Relaxed structures: P6/mmm YB2(10-11) on P63/mmc Ru(10-11)

5 cells of YB2(10-11) on 6 of Ru(10-11), with [2-1-1-3] along [2-1-1-3]; the film is strained by +1.3% and −1.7% in the plane and +0.2% along its normal. The learned potential PET-MAD placed the film on the substrate, for up to three pairs of terminations. DFT then relaxed up to 6 Å on each side of the interface, with the rest of the substrate held and the rest of the film rigid, and the same atoms of each slab alone.

The interface (60 B, 72 Ru and 30 Y atoms), relaxed in r2SCAN+rVV10:
162
Lattice="1.3496 4.8653 0 -14.8454 4.8653 0 0 0 38.4" pbc="T T F"
Ru -13.497 4.692 7.063
Ru -10.798 4.692 7.063
Ru -8.099 4.692 7.063
Ru -5.4 4.692 7.063
Ru -2.7 4.692 7.063
Ru -0.001 4.692 7.063
Ru -6.748 2.472 7.348
Ru -4.049 2.472 7.348
Ru -1.35 2.472 7.348
Ru -13.496 7.337 7.348
Ru -10.797 7.337 7.348
Ru -8.098 7.337 7.348
Ru -2.701 0.918 9.02
Ru -0.002 0.918 9.02
Ru -12.148 5.783 9.02
Ru -9.449 5.783 9.02
Ru -6.75 5.783 9.02
Ru -4.051 5.783 9.02
Ru -10.797 3.544 9.324
Ru -8.098 3.544 9.324
Ru -5.399 3.544 9.324
Ru -2.7 3.544 9.324
Ru 0 3.544 9.324
Ru -12.147 8.409 9.324
Ru -4.049 2.057 11.073
Ru -1.35 2.057 11.073
Ru -13.496 6.922 11.073
Ru -10.797 6.922 11.073
Ru -8.098 6.922 11.073
Ru -5.399 6.922 11.073
Ru -12.147 4.677 11.41
Ru -9.448 4.677 11.41
Ru -6.748 4.677 11.41
Ru -4.049 4.677 11.41
Ru -1.35 4.677 11.41
Ru -13.496 9.542 11.41
Ru -8.091 3.174 13.133
Ru -5.392 3.186 13.116
Ru -2.711 3.201 13.124
Ru -0.002 3.186 13.096
Ru -12.133 8.046 13.11
Ru -9.445 8.046 13.105
Ru -1.353 0.949 13.429
Ru -13.483 5.8 13.438
Ru -10.776 5.79 13.45
Ru -8.106 5.807 13.447
Ru -5.398 5.807 13.446
Ru -2.698 5.812 13.447
Ru -12.12 4.323 15.141
Ru -6.711 4.312 15.136
Ru -1.372 4.362 15.143
Ru -13.479 9.216 15.116
Ru -9.463 4.272 15.176
Ru -4.058 4.344 15.166
Ru -2.695 2.083 15.521
Ru -0.004 2.101 15.46
Ru -12.109 6.921 15.513
Ru -9.488 6.902 15.528
Ru -6.703 6.9 15.521
Ru -5.402 2.097 15.559
Ru -8.105 5.326 17.028
Ru -1.307 0.581 17.123
Ru -13.523 5.431 17.189
Ru -2.764 5.478 17.234
Ru -10.698 5.284 17.253
Ru -13.489 7.988 17.344
Ru -6.828 3.123 17.464
Ru -3.987 3.247 17.521
Ru -10.854 8.12 17.509
Ru -1.31 3.222 17.559
Ru -5.5 5.359 17.783
Ru -8.123 7.738 17.846
B -0.048 1.782 18.626
B -10.727 3.964 19.239
B -3.785 4.884 19.205
B -6.468 6.966 19.226
Y -2.583 0.977 19.604
B -1.095 3.099 19.629
Y -8.006 4.828 19.657
Y -10.774 6.646 19.712
Y -13.317 9.033 19.733
Y -5.316 2.802 19.755
B -2.797 3.594 20.097
B -5.496 5.497 20.057
B -8.151 7.447 20.069
B -12.077 4.293 20.209
B -0.22 1.81 20.351
B -3.429 2.667 21.636
B -6.121 4.615 21.601
B -8.814 6.55 21.587
B -11.501 8.448 21.628
B -0.748 0.801 21.694
Y -10.292 4.37 22.005
Y -3.571 5.354 21.972
Y -13.014 6.327 22.012
Y -6.269 7.301 21.963
Y -0.886 3.49 22.066
B -2.392 1.27 22.43
B -5.082 3.182 22.408
B -7.762 5.125 22.372
B -10.472 7.039 22.406
B -13.158 9.029 22.44
B -5.717 2.285 23.906
B -8.403 4.228 23.899
B -1.675 5.229 23.926
B -11.101 6.162 23.911
B -13.799 8.123 23.914
Y -0.465 1.08 24.295
Y -3.164 3.026 24.295
Y -5.863 4.972 24.295
Y -8.562 6.918 24.295
Y -11.261 8.864 24.295
B -7.369 2.791 24.682
B -0.621 3.764 24.682
B -10.068 4.737 24.682
B -3.32 5.71 24.682
B -12.767 6.684 24.682
B -1.26 2.858 26.207
B -10.707 3.831 26.207
B -3.959 4.804 26.207
B -13.406 5.777 26.207
B -6.658 6.75 26.207
Y -5.468 2.623 26.595
Y -8.167 4.569 26.595
Y -1.419 5.542 26.595
Y -10.866 6.515 26.595
Y -13.565 8.461 26.595
B -0.228 1.41 26.971
B -2.927 3.356 26.971
B -12.374 4.329 26.971
B -5.627 5.302 26.971
B -8.326 7.248 26.971
B -0.865 0.506 28.545
B -3.565 2.452 28.545
B -6.264 4.399 28.545
B -8.963 6.345 28.545
B -11.662 8.291 28.545
Y -1.031 3.177 28.835
Y -10.478 4.15 28.835
Y -3.73 5.123 28.835
Y -13.177 6.097 28.835
Y -6.429 7.07 28.835
B -2.518 1.027 29.281
B -5.217 2.974 29.281
B -7.916 4.92 29.281
B -10.615 6.866 29.281
B -13.314 8.812 29.281
B -5.908 1.987 30.794
B -8.607 3.933 30.794
B -1.859 4.906 30.794
B -11.306 5.879 30.794
B -14.005 7.825 30.794
Y -0.672 0.79 31.33
B -7.571 2.5 31.285
Y -3.371 2.736 31.33
B -0.823 3.473 31.285
B -10.271 4.446 31.285
Y -6.071 4.682 31.33
B -3.523 5.419 31.285
B -12.97 6.392 31.285
Y -8.77 6.628 31.33
Y -11.469 8.575 31.33

The strained slab of P6/mmm YB2(10-11) alone (60 B and 30 Y atoms), relaxed in r2SCAN+rVV10:
90
Lattice="1.3496 4.8653 0 -14.8454 4.8653 0 0 0 25.6" pbc="T T F"
Y -2.574 0.925 6.943
Y -5.273 2.872 6.943
Y -7.973 4.818 6.943
Y -10.672 6.764 6.943
Y -13.371 8.71 6.943
B -1.077 3.108 6.986
B -10.524 4.081 6.986
B -3.776 5.054 6.986
B -13.223 6.027 6.986
B -6.475 7 6.986
B -0.034 1.681 7.489
B -2.733 3.627 7.489
B -12.18 4.6 7.489
B -5.432 5.573 7.489
B -8.131 7.519 7.489
B -0.718 0.704 8.977
B -3.418 2.651 8.976
B -6.117 4.596 8.976
B -8.816 6.543 8.976
B -11.515 8.489 8.977
Y -0.842 3.441 9.407
Y -10.289 4.414 9.407
Y -3.541 5.387 9.407
Y -12.988 6.36 9.407
Y -6.24 7.333 9.407
B -2.366 1.235 9.727
B -5.065 3.181 9.727
B -7.764 5.127 9.727
B -10.463 7.073 9.727
B -13.162 9.019 9.727
B -5.698 2.281 11.276
B -8.397 4.227 11.276
B -1.649 5.2 11.276
B -11.096 6.173 11.276
B -13.795 8.119 11.276
Y -0.454 1.074 11.651
Y -3.153 3.02 11.651
Y -5.852 4.966 11.651
Y -8.552 6.912 11.651
Y -11.251 8.858 11.651
B -7.358 2.785 12.037
B -0.611 3.759 12.037
B -10.058 4.732 12.037
B -3.31 5.705 12.037
B -12.757 6.678 12.037
B -1.249 2.852 13.562
B -10.696 3.825 13.562
B -3.949 4.798 13.562
B -13.396 5.771 13.562
B -6.648 6.744 13.562
Y -5.457 2.617 13.95
Y -8.156 4.563 13.95
Y -1.408 5.537 13.95
Y -10.855 6.51 13.95
Y -13.554 8.456 13.95
B -0.218 1.404 14.327
B -2.917 3.35 14.327
B -12.364 4.323 14.327
B -5.616 5.296 14.327
B -8.315 7.242 14.327
B -0.855 0.5 15.9
B -3.554 2.447 15.9
B -6.253 4.393 15.9
B -8.952 6.339 15.9
B -11.651 8.285 15.9
Y -1.021 3.172 16.19
Y -10.468 4.145 16.19
Y -3.72 5.118 16.19
Y -13.167 6.091 16.19
Y -6.419 7.064 16.19
B -2.507 1.022 16.637
B -5.206 2.968 16.637
B -7.905 4.914 16.637
B -10.604 6.86 16.637
B -13.304 8.806 16.637
B -5.897 1.981 18.149
B -8.596 3.927 18.149
B -1.848 4.9 18.149
B -11.295 5.873 18.149
B -13.995 7.819 18.149
B -7.561 2.494 18.64
B -0.813 3.467 18.64
B -10.26 4.44 18.64
B -3.512 5.413 18.64
B -12.959 6.386 18.64
Y -0.662 0.784 18.685
Y -3.361 2.731 18.685
Y -6.06 4.677 18.685
Y -8.759 6.623 18.685
Y -11.458 8.569 18.685
